Relaxed surfaces of V4Li3B10F2 (R-3m)

Miller indices refer to the conventional cell with roughly a = 3.0 Å, c = 59.0 Å. A slab's termination, or an adsorbate's site, needn't be the most stable one. Unless it was free, the lattice is the bulk crystal's, which may come from another functional.

A (0001) slab (20 B, 4 F, 6 Li and 8 V atoms), relaxed in r2SCAN with the first 24 atoms held:
38
Lattice="2.9601 0 0 0 5.1271 0 0 0 35.0197" pbc="T T F"
Li 0 1.709 11.899
Li 1.48 4.273 11.899
B 0 0 13.76
B 1.48 0.855 13.75
B 1.48 2.564 13.76
B 0 3.418 13.75
V 0 1.709 15.304
V 1.48 4.273 15.304
B 0 0 16.784
B 1.48 0.855 16.783
B 1.48 2.564 16.784
B 0 3.418 16.783
V 0 1.709 18.304
V 1.48 4.273 18.304
B 0 0 19.82
B 1.48 0.855 19.819
B 1.48 2.564 19.82
B 0 3.418 19.819
V 0 1.709 21.335
V 1.48 4.273 21.335
B 0 0 22.856
B 1.48 0.855 22.855
B 1.48 2.564 22.856
B 0 3.418 22.855
Li 0 0.037 7.812
F 1.48 4.333 8.362
F 0 1.618 8.544
Li 0 3.259 9.487
Li 1.48 0.932 9.659
F 1.48 2.573 10.711
F 0 5.123 10.72
V 0 1.709 24.331
V 1.48 4.273 24.347
B 1.48 0.846 25.885
B 1.48 2.572 25.886
B 0 3.424 25.874
B 0 5.121 25.874
Li 0 1.709 27.298

A (0 1 -1 11) slab (50 B, 10 F, 15 Li and 20 V atoms), relaxed in r2SCAN:
95
Lattice="2.9601 0 0 1.4801 22.5156 0 0 0 28.9123" pbc="T T F"
B 1.48 4.9 7.567
Li 2.96 6.883 7.834
B 2.96 4.579 7.958
B 2.96 1.271 8.427
V 1.48 2.88 8.44
F 1.48 7.673 8.789
B 1.48 0.781 8.968
B 2.96 20.061 9.448
V 1.48 21.718 9.438
B 2.96 3.967 9.67
Li 1.48 5.989 9.903
B 1.48 19.566 9.979
Li 2.96 8.397 10.098
B 1.48 16.319 10.441
V 2.96 17.974 10.435
B 1.48 3.65 10.483
V 2.96 1.876 10.64
B 1.48 0.209 10.715
F 2.96 6.697 11.004
B 2.96 15.816 10.974
F 1.48 9.085 11.171
V 1.48 14.213 11.447
B 2.96 12.619 11.524
B 1.48 22.373 11.522
B 1.48 18.982 11.716
V 2.96 20.668 11.656
B 1.48 2.955 12.041
Li 2.96 4.967 12.078
Li 2.96 10.107 12.14
B 1.48 12.113 12.143
Li 1.48 7.479 12.292
B 2.96 18.604 12.514
B 2.96 15.211 12.718
V 1.48 16.908 12.655
B 2.96 2.596 12.83
V 1.48 0.841 12.935
B 1.48 21.665 13.072
F 1.48 5.734 13.239
F 2.96 8.134 13.446
B 1.48 14.838 13.522
B 1.48 11.366 13.72
V 2.96 13.151 13.676
B 2.96 21.292 13.836
V 1.48 19.582 13.955
B 2.96 17.886 14.071
B 2.96 1.861 14.389
Li 1.48 3.932 14.354
Li 2.96 6.442 14.456
B 2.96 11.023 14.523
Li 1.48 8.951 14.558
B 1.48 17.514 14.841
V 2.96 15.817 14.957
B 1.48 14.108 15.076
B 1.48 1.518 15.193
V 1.48 22.248 15.236
B 2.96 20.561 15.39
F 2.96 4.75 15.467
F 1.48 7.149 15.673
B 2.96 13.735 15.841
V 1.48 12.043 15.978
B 2.96 10.288 16.083
B 1.48 20.188 16.194
V 2.96 18.491 16.258
B 1.48 16.795 16.398
Li 1.48 5.405 16.62
B 1.48 0.771 16.769
Li 2.96 2.777 16.772
Li 2.96 7.917 16.835
B 1.48 9.929 16.872
B 2.96 16.417 17.196
V 1.48 14.731 17.256
B 2.96 0.265 17.388
B 2.96 13.027 17.39
V 2.96 21.186 17.465
F 1.48 3.799 17.741
F 2.96 6.187 17.908
B 1.48 19.583 17.939
B 1.48 12.675 18.197
V 2.96 11.008 18.272
B 1.48 9.234 18.429
V 1.48 17.425 18.477
B 2.96 19.081 18.471
Li 2.96 4.487 18.815
B 2.96 15.834 18.934
Li 1.48 6.895 19.009
B 2.96 8.917 19.242
V 2.96 13.681 19.475
B 1.48 15.339 19.464
B 1.48 12.103 19.945
F 1.48 5.211 20.123
V 1.48 10.003 20.472
B 2.96 11.613 20.485
B 2.96 8.304 20.955
Li 2.96 6.001 21.079
B 1.48 7.984 21.345
